Relaxed structures: CuAu(101) on ZrO2-ended BaZrO3(001) (cubic perovskite structure)

The metal film is strained to fit the substrate, and the learned potential PET-MAD placed it. DFT then relaxed the substrate's upper half and the film's two nearest planes, with the rest of the film rigid.

The interface (16 Au, 6 Ba, 16 Cu, 18 O and 6 Zr atoms), relaxed in r2SCAN+rVV10:
62
Lattice="4.1933 4.1933 0 -8.3866 4.1933 0 0 0 26.4999" pbc="T T F"
O -2.095 2.1 5.5
O 2.098 2.1 5.5
O -2.095 6.293 5.5
Ba -4.195 4.19 5.616
Ba -0.001 4.19 5.616
Ba -4.195 8.383 5.616
O -4.193 2.097 7.541
Zr -2.097 2.097 7.541
O 0 2.097 7.541
Zr 2.097 2.097 7.541
O -6.29 4.193 7.541
O -2.097 4.193 7.541
O 2.097 4.193 7.541
O -4.193 6.29 7.541
Zr -2.097 6.29 7.541
O -2.217 2.216 9.733
Ba -4.189 4.19 9.745
Ba -0.002 4.194 9.746
O -1.976 6.168 9.737
O -6.287 6.286 9.657
Ba -4.192 8.385 9.714
O 0.006 2.087 11.539
O -6.292 4.195 11.546
O 2.103 4.185 11.538
O -4.196 6.293 11.544
Zr -2.046 2.044 11.735
Zr -6.288 6.287 11.663
Zr -2.144 6.338 11.74
O -2.094 4.188 12.002
O 0.002 6.28 12.004
Cu -2.062 4.15 14.002
Cu 0.03 6.24 14.007
Au 0.614 3.556 14.401
Au -4.741 4.718 14.416
Cu -7.337 5.147 14.384
Cu -5.168 7.315 14.389
Au -1.529 1.507 14.54
Au -2.596 6.767 14.569
Au -3.099 3.076 16.372
Au -1.011 5.178 16.377
Cu -0.45 2.589 16.631
Cu -5.654 3.602 16.649
Cu 1.581 4.62 16.63
Cu -3.627 5.631 16.648
Au -6.26 6.236 16.555
Au -4.173 8.344 16.586
Cu 0.765 1.307 18.728
Au -1.856 1.831 18.728
Cu -4.477 2.355 18.728
Cu 2.862 3.403 18.728
Au 0.241 3.927 18.728
Cu -2.38 4.452 18.728
Au -5.001 4.976 18.728
Au -2.904 7.072 18.728
Au -0.618 0.593 20.944
Au 1.478 2.69 20.944
Cu -1.143 3.214 20.944
Au -3.763 3.738 20.944
Cu -6.384 4.263 20.944
Cu 0.954 5.311 20.944
Au -1.667 5.835 20.944
Cu -4.288 6.359 20.944

The strained film alone (16 Au and 16 Cu atoms), relaxed in r2SCAN+rVV10:
32
Lattice="4.1933 4.1933 0 -8.3866 4.1933 0 0 0 26.4999" pbc="T T F"
Au -1.575 1.552 14.398
Au 0.532 3.637 14.379
Cu -2.077 4.163 14.392
Au -4.71 4.685 14.377
Cu -7.325 5.204 14.388
Cu 0.006 6.244 14.392
Au -2.616 6.786 14.387
Cu -5.227 7.302 14.388
Au 2.046 2.122 16.564
Cu -0.555 2.64 16.565
Au -3.183 3.16 16.562
Cu -5.801 3.692 16.563
Au 4.145 4.216 16.563
Cu 1.529 4.725 16.565
Au -1.108 5.277 16.573
Cu -3.716 5.778 16.563
Cu 0.765 1.307 18.728
Au -1.856 1.831 18.728
Cu -4.477 2.355 18.728
Cu 2.862 3.403 18.728
Au 0.241 3.927 18.728
Cu -2.38 4.452 18.728
Au -5.001 4.976 18.728
Au -2.904 7.072 18.728
Au -0.618 0.593 20.944
Au 1.478 2.69 20.944
Cu -1.143 3.214 20.944
Au -3.763 3.738 20.944
Cu -6.384 4.263 20.944
Cu 0.954 5.311 20.944
Au -1.667 5.835 20.944
Cu -4.288 6.359 20.944

The substrate's slab alone (6 Ba, 18 O and 6 Zr atoms), relaxed in r2SCAN+rVV10:
30
Lattice="4.1933 4.1933 0 -8.3866 4.1933 0 0 0 26.4999" pbc="T T F"
O -2.095 2.1 5.5
O 2.098 2.1 5.5
O -2.095 6.293 5.5
Ba -4.195 4.19 5.616
Ba -0.001 4.19 5.616
Ba -4.195 8.383 5.616
O -4.193 2.097 7.541
Zr -2.097 2.097 7.541
O 0 2.097 7.541
Zr 2.097 2.097 7.541
O -6.29 4.193 7.541
O -2.097 4.193 7.541
O 2.097 4.193 7.541
O -4.193 6.29 7.541
Zr -2.097 6.29 7.541
O -2.097 2.096 9.697
O 2.096 2.096 9.697
O -2.098 6.289 9.697
Ba -4.194 4.193 9.779
Ba 0 4.193 9.779
Ba 4.193 4.193 9.779
Zr -2.098 2.095 11.671
O -0.001 2.095 11.703
Zr 2.096 2.095 11.671
O -6.292 4.192 11.702
O -2.098 4.192 11.702
O 2.095 4.192 11.702
O -4.194 6.288 11.703
Zr -2.098 6.288 11.671
O -0.001 6.288 11.703

The strained film alone (16 Au and 16 Cu atoms), relaxed in r2SCAN+rVV10:
32
Lattice="4.1933 4.1933 0 -8.3866 4.1933 0 0 0 26.4999" pbc="T T F"
Cu 0.371 0.816 13.942
Au -2.268 1.358 13.893
Cu 2.468 2.913 13.942
Au -0.171 3.454 13.893
Cu -2.774 3.961 13.942
Au -5.413 4.503 13.893
Cu -0.677 6.058 13.942
Au -3.316 6.599 13.893
Au 1.227 2.057 16.115
Cu -1.396 2.583 16.071
Au -4.015 3.105 16.115
Cu -6.637 3.632 16.071
Au 3.323 4.153 16.115
Cu 0.701 4.68 16.071
Au -1.918 5.202 16.115
Cu -4.541 5.728 16.071
Cu 0.057 1.133 18.262
Au -2.564 1.657 18.262
Cu 2.153 3.229 18.262
Au -0.467 3.753 18.262
Cu -3.088 4.278 18.262
Au -5.709 4.802 18.262
Cu -0.992 6.374 18.262
Au -3.612 6.898 18.262
Au 0.77 2.516 20.478
Cu -1.851 3.04 20.478
Au -4.471 3.564 20.478
Cu -7.092 4.089 20.478
Au 2.867 4.613 20.478
Cu 0.246 5.137 20.478
Au -2.375 5.661 20.478
Cu -4.996 6.185 20.478
